Relaxed structures from a DFT study of Ni(CO)2 adsorbed on Ni-terminated δ-Ni2Si(100) (axes b < a < c)

They can include metastable forms and reference structures, such as a clean host or a free molecule. Learned potentials proposed many of the starting structures, and made any amorphous part.

A slab (C2Ni49O2Si24), relaxed in rev-vdW-DF2 with the first 32 atoms held:
77
Lattice="10.2355 0 0 -0.551 10.2207 0 0 0 22.5" pbc="T T F"
Ni 0.311 1.679 6
Ni 7.85 4.234 6
Ni 5.154 6.789 6
Ni 2.457 9.344 6
Ni 4.737 0.949 6.646
Ni 2.041 3.504 6.646
Ni 9.58 6.059 6.646
Ni 6.883 8.614 6.646
Si 9.008 0.055 6.872
Si 6.311 2.61 6.872
Si 3.615 5.165 6.872
Si 0.918 7.72 6.872
Si 2.542 1.332 7.232
Si -0.155 3.887 7.232
Si 7.384 6.443 7.232
Si 4.687 8.998 7.232
Ni 8.507 2.226 7.459
Ni 5.81 4.782 7.459
Ni 3.114 7.337 7.459
Ni 0.417 9.892 7.459
Ni 6.777 0.401 8.104
Ni 4.081 2.956 8.104
Ni 1.384 5.511 8.104
Ni 8.923 8.067 8.104
Ni 0.762 2.154 8.508
Ni 8.3 4.709 8.508
Ni 5.604 7.264 8.508
Ni 2.907 9.819 8.508
Ni 9.268 0.329 9.154
Ni 6.571 2.884 9.154
Ni 3.874 5.439 9.154
Ni 1.178 7.994 9.154
Si 5.003 1.21 9.335
Si 2.285 3.762 9.293
Si 9.827 6.338 9.335
Si 7.141 8.887 9.358
Si 8.736 2.469 9.792
Si 6.05 5.024 9.778
Si 3.343 7.589 9.778
Si 0.647 10.134 9.792
Ni 2.782 1.569 9.922
Ni 0.069 4.14 9.922
Ni 7.622 6.691 9.944
Ni 4.923 9.249 9.944
Ni 7.212 0.838 10.54
Ni 4.544 3.36 10.546
Ni 1.762 5.996 10.546
Ni 9.335 8.524 10.54
Ni 5.198 6.836 11.019
Ni 0.361 1.731 11.053
Ni 7.846 4.273 11.069
Ni 2.496 9.343 11.069
Ni 2.021 3.483 11.51
Ni 4.712 0.938 11.574
Ni 9.57 6.033 11.575
Ni 6.859 8.589 11.595
Si 3.59 5.14 11.752
Ni 8.498 2.196 12.225
Si 6.266 2.558 12.206
Si 0.869 7.672 12.207
Ni 0.387 9.881 12.225
Si 2.538 1.317 12.259
Si -0.169 3.883 12.259
Ni 5.759 4.787 12.331
Si 7.373 6.42 12.28
Ni 3.122 7.286 12.33
Si 4.665 8.986 12.28
Si 8.382 10.197 12.296
Ni 6.735 0.379 12.894
Ni 8.904 8.023 12.894
Ni 4.07 2.917 12.964
Ni 1.346 5.498 12.965
Ni 3.489 5.032 13.981
C 4.048 3.356 14.749
C 1.788 5.499 14.751
O 4.241 3.067 15.866
O 1.487 5.677 15.867

A slab (C2Ni49O2Si24), relaxed in rev-vdW-DF2 with the first 32 atoms held:
77
Lattice="10.2355 0 0 -0.551 10.2207 0 0 0 22.5" pbc="T T F"
Ni 0.311 1.679 6
Ni 7.85 4.234 6
Ni 5.154 6.789 6
Ni 2.457 9.344 6
Ni 4.737 0.949 6.646
Ni 2.041 3.504 6.646
Ni 9.58 6.059 6.646
Ni 6.883 8.614 6.646
Si 9.008 0.055 6.872
Si 6.311 2.61 6.872
Si 3.615 5.165 6.872
Si 0.918 7.72 6.872
Si 2.542 1.332 7.232
Si -0.155 3.887 7.232
Si 7.384 6.443 7.232
Si 4.687 8.998 7.232
Ni 8.507 2.226 7.459
Ni 5.81 4.782 7.459
Ni 3.114 7.337 7.459
Ni 0.417 9.892 7.459
Ni 6.777 0.401 8.104
Ni 4.081 2.956 8.104
Ni 1.384 5.511 8.104
Ni 8.923 8.067 8.104
Ni 0.762 2.154 8.508
Ni 8.3 4.709 8.508
Ni 5.604 7.264 8.508
Ni 2.907 9.819 8.508
Ni 9.268 0.329 9.154
Ni 6.571 2.884 9.154
Ni 3.874 5.439 9.154
Ni 1.178 7.994 9.154
Si 9.84 6.335 9.341
Si 7.144 8.89 9.346
Si 5.001 1.226 9.368
Si 2.304 3.781 9.36
Si 3.361 7.589 9.723
Si 8.742 2.469 9.79
Si 6.029 5.031 9.797
Si 0.644 10.13 9.789
Ni 2.775 1.576 9.938
Ni 0.095 4.148 9.928
Ni 7.612 6.687 9.928
Ni 4.931 9.247 9.927
Ni 7.194 0.842 10.539
Ni 4.503 3.389 10.532
Ni 9.326 8.527 10.54
Ni 1.881 6.024 10.604
Ni 0.36 1.707 11.045
Ni 7.876 4.26 11.044
Ni 2.484 9.293 11.003
Ni 5.078 6.844 11.087
Ni 4.69 0.901 11.597
Ni 2.016 3.482 11.595
Ni 9.539 6.015 11.561
Ni 6.875 8.57 11.581
Ni 8.486 2.184 12.21
Ni 5.772 4.76 12.205
Si 0.831 7.637 12.162
Si 4.724 8.97 12.242
Ni 0.403 9.844 12.235
Si 2.508 1.318 12.277
Si 6.247 2.541 12.257
Si -0.177 3.86 12.257
Si 3.53 5.123 12.266
Si 7.357 6.413 12.264
Si 8.404 10.185 12.288
Ni 3.069 7.345 12.604
Ni 6.76 0.373 12.9
Ni 4.053 2.944 12.879
Ni 1.306 5.47 12.924
Ni 8.896 7.995 12.902
Ni 2.771 9.613 13.512
C 2.864 7.832 14.377
C 3.137 0.313 15.016
O 2.809 7.437 15.477
O 3.015 0.888 16.003

A slab (C2Ni49O2Si24), relaxed in rev-vdW-DF2 with the first 32 atoms held:
77
Lattice="10.2355 0 0 -0.551 10.2207 0 0 0 22.5" pbc="T T F"
Ni 0.311 1.679 6
Ni 7.85 4.234 6
Ni 5.154 6.789 6
Ni 2.457 9.344 6
Ni 4.737 0.949 6.646
Ni 2.041 3.504 6.646
Ni 9.58 6.059 6.646
Ni 6.883 8.614 6.646
Si 9.008 0.055 6.872
Si 6.311 2.61 6.872
Si 3.615 5.165 6.872
Si 0.918 7.72 6.872
Si 2.542 1.332 7.232
Si -0.155 3.887 7.232
Si 7.384 6.443 7.232
Si 4.687 8.998 7.232
Ni 8.507 2.226 7.459
Ni 5.81 4.782 7.459
Ni 3.114 7.337 7.459
Ni 0.417 9.892 7.459
Ni 6.777 0.401 8.104
Ni 4.081 2.956 8.104
Ni 1.384 5.511 8.104
Ni 8.923 8.067 8.104
Ni 0.762 2.154 8.508
Ni 8.3 4.709 8.508
Ni 5.604 7.264 8.508
Ni 2.907 9.819 8.508
Ni 9.268 0.329 9.154
Ni 6.571 2.884 9.154
Ni 3.874 5.439 9.154
Ni 1.178 7.994 9.154
Si 4.982 1.207 9.293
Si 2.288 3.783 9.335
Si 7.148 8.876 9.335
Si 9.838 6.331 9.358
Si 8.747 2.469 9.777
Si 6.04 5.034 9.777
Si 3.344 7.579 9.792
Si 0.647 10.135 9.792
Ni 2.766 1.585 9.923
Ni 0.084 4.137 9.945
Ni 7.62 6.694 9.945
Ni 4.928 9.235 9.923
Ni 7.242 0.805 10.546
Ni 4.459 3.442 10.546
Ni 1.797 5.97 10.54
Ni 9.358 8.504 10.54
Ni 7.896 4.282 11.018
Ni 0.308 1.719 11.069
Ni 5.194 6.788 11.069
Ni 2.507 9.397 11.053
Ni 4.718 0.929 11.511
Ni 2.032 3.478 11.575
Ni 9.557 6.035 11.595
Ni 6.858 8.604 11.575
Si 6.288 2.586 11.747
Si 8.963 0.004 12.205
Si 3.567 5.118 12.204
Ni 3.085 7.327 12.225
Ni 0.409 9.863 12.225
Si 2.528 1.329 12.261
Ni 8.457 2.234 12.33
Si -0.164 3.866 12.281
Ni 5.82 4.732 12.33
Si 7.363 6.432 12.281
Si 0.845 7.643 12.293
Si 4.685 8.984 12.261
Ni 1.366 5.469 12.894
Ni 8.882 8.046 12.894
Ni 6.768 0.365 12.965
Ni 4.045 2.945 12.965
Ni 6.193 2.486 13.975
C 6.754 0.815 14.748
C 4.496 2.959 14.748
O 6.953 0.529 15.865
O 4.2 3.146 15.865

A slab (C2Ni49O2Si24), relaxed in rev-vdW-DF2 with the first 32 atoms held:
77
Lattice="10.2355 0 0 -0.551 10.2207 0 0 0 22.5" pbc="T T F"
Ni 0.311 1.679 6
Ni 7.85 4.234 6
Ni 5.154 6.789 6
Ni 2.457 9.344 6
Ni 4.737 0.949 6.646
Ni 2.041 3.504 6.646
Ni 9.58 6.059 6.646
Ni 6.883 8.614 6.646
Si 9.008 0.055 6.872
Si 6.311 2.61 6.872
Si 3.615 5.165 6.872
Si 0.918 7.72 6.872
Si 2.542 1.332 7.232
Si -0.155 3.887 7.232
Si 7.384 6.443 7.232
Si 4.687 8.998 7.232
Ni 8.507 2.226 7.459
Ni 5.81 4.782 7.459
Ni 3.114 7.337 7.459
Ni 0.417 9.892 7.459
Ni 6.777 0.401 8.104
Ni 4.081 2.956 8.104
Ni 1.384 5.511 8.104
Ni 8.923 8.067 8.104
Ni 0.762 2.154 8.508
Ni 8.3 4.709 8.508
Ni 5.604 7.264 8.508
Ni 2.907 9.819 8.508
Ni 9.268 0.329 9.154
Ni 6.571 2.884 9.154
Ni 3.874 5.439 9.154
Ni 1.178 7.994 9.154
Si 2.303 3.763 9.341
Si 9.821 6.315 9.304
Si 7.127 8.895 9.348
Si 4.999 1.218 9.361
Si 3.368 7.6 9.716
Si 8.74 2.474 9.789
Si 6.037 5.032 9.796
Si 0.649 10.147 9.785
Ni 0.092 4.135 9.928
Ni 7.605 6.692 9.937
Ni 2.78 1.578 9.952
Ni 4.929 9.248 9.965
Ni 7.195 0.859 10.543
Ni 4.523 3.383 10.533
Ni 1.889 5.951 10.544
Ni 9.278 8.554 10.541
Ni 7.911 4.289 11.045
Ni 2.522 9.335 11.046
Ni 0.358 1.707 11.052
Ni 5.05 6.83 11.118
Ni 9.58 6.037 11.536
Ni 4.709 0.92 11.598
Ni 2.006 3.507 11.587
Ni 6.856 8.566 11.592
Si 0.896 7.719 11.684
Si 3.586 5.115 12.121
Ni 8.483 2.211 12.221
Ni 5.815 4.748 12.211
Si 8.39 10.214 12.219
Si 2.525 1.325 12.292
Si 6.24 2.527 12.284
Si -0.161 3.886 12.279
Si 7.375 6.428 12.273
Si 4.653 8.965 12.307
Ni 0.412 9.869 12.283
Ni 3.023 7.337 12.593
Ni 6.746 0.354 12.896
Ni 4.04 2.946 12.884
Ni 1.395 5.521 12.969
Ni 8.897 8.044 12.965
Ni 0.875 7.772 13.899
C 2.261 6.58 14.369
C 9.363 7.97 14.732
O 2.837 6.357 15.379
O 9.104 8.024 15.87

A slab (C2Ni49O2Si24), relaxed in rev-vdW-DF2 with the first 32 atoms held:
77
Lattice="10.2355 0 0 -0.551 10.2207 0 0 0 22.5" pbc="T T F"
Ni 0.311 1.679 6
Ni 7.85 4.234 6
Ni 5.154 6.789 6
Ni 2.457 9.344 6
Ni 4.737 0.949 6.646
Ni 2.041 3.504 6.646
Ni 9.58 6.059 6.646
Ni 6.883 8.614 6.646
Si 9.008 0.055 6.872
Si 6.311 2.61 6.872
Si 3.615 5.165 6.872
Si 0.918 7.72 6.872
Si 2.542 1.332 7.232
Si -0.155 3.887 7.232
Si 7.384 6.443 7.232
Si 4.687 8.998 7.232
Ni 8.507 2.226 7.459
Ni 5.81 4.782 7.459
Ni 3.114 7.337 7.459
Ni 0.417 9.892 7.459
Ni 6.777 0.401 8.104
Ni 4.081 2.956 8.104
Ni 1.384 5.511 8.104
Ni 8.923 8.067 8.104
Ni 0.762 2.154 8.508
Ni 8.3 4.709 8.508
Ni 5.604 7.264 8.508
Ni 2.907 9.819 8.508
Ni 9.268 0.329 9.154
Ni 6.571 2.884 9.154
Ni 3.874 5.439 9.154
Ni 1.178 7.994 9.154
Si 2.291 3.768 9.211
Si 7.142 8.888 9.345
Si 5.003 1.218 9.353
Si 9.834 6.339 9.353
Si 8.729 2.464 9.789
Si 6.041 5.014 9.795
Si 3.333 7.579 9.795
Si 0.642 10.126 9.789
Ni 2.778 1.573 9.91
Ni 0.073 4.137 9.91
Ni 7.615 6.689 9.925
Ni 4.921 9.242 9.925
Ni 7.192 0.838 10.541
Ni 9.337 8.505 10.541
Ni 4.525 3.368 10.569
Ni 1.771 5.977 10.569
Ni 0.352 1.722 11.048
Ni 5.185 6.823 11.043
Ni 7.89 4.271 11.056
Ni 2.492 9.386 11.056
Ni 2.065 3.529 11.384
Ni 4.688 0.939 11.588
Ni 9.572 6.009 11.588
Ni 6.857 8.587 11.572
Si 3.583 5.131 12.096
Si 2.483 1.366 12.237
Ni 8.482 2.194 12.222
Si -0.117 3.831 12.237
Ni 5.802 4.753 12.248
Ni 3.086 7.327 12.248
Ni 0.386 9.865 12.222
Si 6.245 2.529 12.291
Si 7.377 6.423 12.251
Si 0.841 7.649 12.291
Si 4.668 8.989 12.251
Si 8.384 10.199 12.272
Ni 6.739 0.356 12.9
Ni 8.88 8.025 12.9
Ni 4.06 2.957 12.984
Ni 1.386 5.491 12.984
Ni 1.854 3.307 13.816
C 3.615 3.041 14.756
C 1.495 5.052 14.756
O 3.828 2.97 15.9
O 1.415 5.261 15.9
